Relaxed crystal structures

NaH (P63/mmc), relaxed in r2SCAN:
{"group": "P6_3/mmc", "cell": {"a": 3.319, "c": 5.829}, "sites": [["Na", "2a", 0, 0, 0], ["H", "2c", "1/3", "2/3", 0.25]]}

KH (P63/mmc), relaxed in r2SCAN:
{"group": "P6_3/mmc", "cell": {"a": 3.897, "c": 6.865}, "sites": [["K", "2a", 0, 0, 0], ["H", "2c", "1/3", "2/3", 0.25]]}

CrN (P63/mmc), relaxed in r2SCAN:
{"group": "P6_3/mmc", "cell": {"a": 2.863, "c": 4.983}, "sites": [["Cr", "2a", 0, 0, 0], ["N", "2c", "1/3", "2/3", 0.25]]}

VO (P63/mmc), relaxed in r2SCAN:
{"group": "P6_3/mmc", "cell": {"a": 2.915, "c": 5.262}, "sites": [["V", "2a", 0, 0, 0], ["O", "2c", "1/3", "2/3", 0.25]]}

KH (Fm-3m), relaxed in r2SCAN:
{"group": "Fm-3m", "cell": {"a": 5.659}, "sites": [["K", "4a", 0, 0, 0], ["H", "4b", 0.5, 0.5, 0.5]]}

KH (Cmcm), relaxed in r2SCAN:
{"group": "Cmcm", "cell": {"a": 3.597, "b": 10.784, "c": 4.327}, "sites": [["K", "4c", 0, 0.3794, 0.25], ["H", "4c", 0, 0.1214, 0.25]]}

KH (P63/mmc), relaxed in r2SCAN:
{"group": "P6_3/mmc", "cell": {"a": 3.939, "c": 13.426}, "sites": [["K", "2a", 0, 0, 0], ["K", "2d", "1/3", "2/3", 0.75], ["H", "4f", "1/3", "2/3", 0.1234]]}
